Relaxed surfaces of MgZnSe2 (P-4m2)

Miller indices refer to the conventional cell with roughly a = 4.1 Å, c = 5.8 Å. A slab's termination, or an adsorbate's site, needn't be the most stable one. Unless it was free, the lattice is the bulk crystal's, which may come from another functional.

A (100) slab (4 Mg, 8 Se and 4 Zn atoms), relaxed in r2SCAN with the first 8 atoms held:
16
Lattice="4.0964 0 0 0 5.8346 0 0 0 28.6573" pbc="T T F"
Mg 0 0 11.256
Se 2.048 1.533 11.256
Zn 2.048 2.917 13.305
Se 0 4.302 13.305
Mg 0 0 15.353
Se 2.048 1.533 15.353
Zn 2.048 2.917 17.401
Se 0 4.302 17.401
Se 2.048 1.678 7.033
Mg 0 0.385 7.563
Zn 2.048 2.886 9.147
Se 0 4.301 9.198
Se 2.048 1.479 19.406
Mg 0 5.78 19.539
Zn 2.048 3.285 20.997
Se 0 4.341 21.656

A (112) slab (7 Mg, 14 Se and 7 Zn atoms), relaxed in r2SCAN:
28
Lattice="5.7931 0 0 0 8.2221 0 0 0 26.7575" pbc="T T F"
Se 4.386 2.036 7.044
Se 4.229 6.282 7.102
Mg 5.504 4.194 7.622
Zn 5.437 0.016 7.718
Mg 2.972 2.094 9.161
Zn 2.989 6.209 9.197
Se 1.514 8.207 9.241
Se 1.537 4.212 9.341
Se 4.388 2.167 11.343
Zn 0.064 4.163 11.341
Se 4.411 6.175 11.256
Mg 0.067 0.068 11.356
Se 1.527 4.129 13.318
Se 1.527 0.129 13.439
Zn 2.982 2.129 13.379
Mg 2.974 6.24 13.379
Zn 0.064 0.095 15.417
Se 4.388 2.091 15.414
Mg 0.067 4.189 15.401
Se 4.411 6.305 15.502
Se 1.537 0.046 17.416
Se 1.514 4.273 17.516
Mg 2.972 2.164 17.596
Zn 2.989 6.27 17.56
Zn 5.437 4.242 19.04
Mg 5.504 0.064 19.135
Se 4.386 2.222 19.713
Se 4.229 6.198 19.655

A (001) slab (6 Mg, 12 Se and 6 Zn atoms), relaxed in r2SCAN:
24
Lattice="5.7931 0 0 0 5.7931 0 0 0 31.8239" pbc="T T F"
Zn 2.897 0 8.369
Se 4.481 1.584 8.498
Se 1.312 4.209 8.498
Mg 0 0 10.071
Mg 2.897 2.897 10.071
Se 1.458 1.439 11.611
Se 4.336 4.354 11.611
Zn 2.897 0 13.006
Zn 0 2.897 12.982
Se 4.349 1.453 14.379
Se 1.444 4.34 14.379
Mg 0 0 15.912
Mg 2.897 2.897 15.912
Se 1.453 1.444 17.445
Se 4.34 4.349 17.445
Zn 2.897 0 18.842
Zn 0 2.897 18.818
Se 4.354 1.458 20.213
Se 1.439 4.336 20.213
Mg 0 0 21.752
Mg 2.897 2.897 21.752
Se 1.584 1.312 23.326
Se 4.209 4.481 23.326
Zn 0 2.897 23.455

A (113) slab (14 Mg, 28 Se and 14 Zn atoms), relaxed in r2SCAN with the first 22 atoms held:
56
Lattice="10.8602 0 0 -3.0902 11.1666 0 0 0 25.6227" pbc="T T F"
Se 7.821 0.662 10.855
Se 6.276 6.245 10.855
Zn 8.565 5.376 11.197
Zn 7.02 10.959 11.197
Se 0.766 1.715 11.539
Se -0.779 7.298 11.539
Mg 3.135 0.867 12.004
Mg 1.59 6.451 12.004
Se 4.731 2.812 12.469
Se 3.186 8.395 12.469
Zn 7.02 1.943 12.811
Zn 5.475 7.526 12.811
Se 8.536 3.865 13.153
Se 6.991 9.448 13.153
Mg 0.044 3.018 13.619
Mg -1.501 8.601 13.619
Se 1.641 4.962 14.084
Se 0.095 10.545 14.084
Zn 3.929 4.093 14.426
Zn 2.384 9.676 14.426
Se 6.991 0.432 14.768
Se 5.446 6.015 14.768
Se -0.189 8.045 7.407
Se 1.649 1.881 7.531
Mg -1.003 10.571 8.044
Se 3.705 8.694 8.144
Se 5.522 3.379 8.186
Zn 1.838 7.234 8.432
Zn 3.821 1.825 8.463
Se 9.406 4.312 9.132
Mg 5.857 7.929 9.052
Mg 7.648 2.581 9.213
Se 7.663 9.683 9.156
Zn -1.358 8.088 9.419
Zn 0.672 3.148 9.451
Se 2.197 5.226 9.828
Se 0.832 10.953 9.859
Mg 3.113 9.904 10.312
Mg 4.601 4.37 10.351
Mg 7.821 5.166 15.308
Mg 6.307 10.908 15.271
Se 0.183 1.672 15.811
Se -1.665 7.282 15.768
Zn 2.569 0.679 16.18
Zn 1.67 5.912 16.211
Se 2.417 8.228 16.445
Mg 6.234 2.139 16.476
Se 3.828 2.755 16.502
Mg 4.864 7.732 16.488
Zn -0.653 3.538 17.195
Zn 8.318 9.133 17.17
Se 7.85 3.787 17.434
Se 6.073 9.621 17.484
Mg 0.115 7.866 17.591
Se -0.696 10.25 18.104
Se 0.676 5.281 18.217
